HfNAt (Pmmn)

The starting structure is a guess, made by putting other elements into another crystal's structure, with its cell estimated from like compounds, by learned potentials and a fit to DFT's volumes.

Structure relaxed by HSE06+D3 in the program VASP. Also run on that structure: r2SCAN+rVV10 (VASP). Relaxed separately: r2SCAN+D3(BJ) (our DFT code) and the machine-learned potential PET-MAD-S 1.6+D3(BJ).

Computing times, on virtual CPUs of a shared Intel Xeon server
Method | k-points | One run
HSE06+D3 (VASP) | 4×4×2 | not given
r2SCAN+D3(BJ) (our DFT code) | 7×6×3 | 1.9 min on 1 CPU
r2SCAN+rVV10 (VASP) | 7×6×3 | not given
SCAN+rVV10 (VASP) | 7×6×3 | not given
sX-LDA (VASP) | 4×4×2 | not given
PET-MAD-S 1.6+D3(BJ) | n/a | under 1 s on 1 CPU
One run is the wall time to compute the 6-atom cell from scratch, at fixed geometry with those k-points, plus any analysis of its bands, orbitals and charges, which differs between methods. Semilocal runs correct the energies, forces and stresses of HSE06+D3 (VASP) for a coarse k-mesh, and a single run's time leaves them out.

Spin-orbit coupling splits the 6p bands of At by 2 eV or more, so the gaps, masses and densities of states of a method without it are rough. HSE06+D3 (VASP): In tests on layered crystals, this functional mostly had a layer's own lattice within 1%, but put the layers 2 to 3% too far apart. The HSE06+D3 k-mesh is coarse, which can put its gap about 0.05 eV off.

The crystal is orthorhombic (Pmmn). Its primitive cell in extended XYZ format, in Å:
6
Lattice="3.7301 0 0 0 4.0795 0 0 0 9.8485" pbc="T T T"
N 0 2.04 0.237
N 1.865 0 9.611
Hf 0 0 0.814
Hf 1.865 2.04 9.034
At 0 2.04 6.663
At 1.865 0 3.186

Hf has 2 At at 3.02 and 4 N at 2.12 to 2.14 Å.

At 0 K, rVV10 in our DFT code finds no imaginary vibration at the zone centre.

Property | HSE06+D3 | r2SCAN+D3(BJ) | PET-MAD-S 1.6+D3(BJ) | r2SCAN+rVV10
Band gap (eV) | 1.93 | 1.47 | n/a | 1.47
Formation energy (eV/atom) | n/a | −1.665 | −1.636 | n/a
Volume per atom (Å³) | 24.98 | 24.86 | 24.55 | n/a
Bulk modulus (GPa) | n/a | n/a | 43 | n/a
Harmonic-mean electron mass (m_e) | 0.392 | 0.406 | n/a | 0.401
Harmonic-mean hole mass (m_e) | 0.29 | 0.29 | n/a | 0.29

In HSE06+D3 the gap is direct; the valence edge is mainly At p; the conduction edge is mainly Hf d.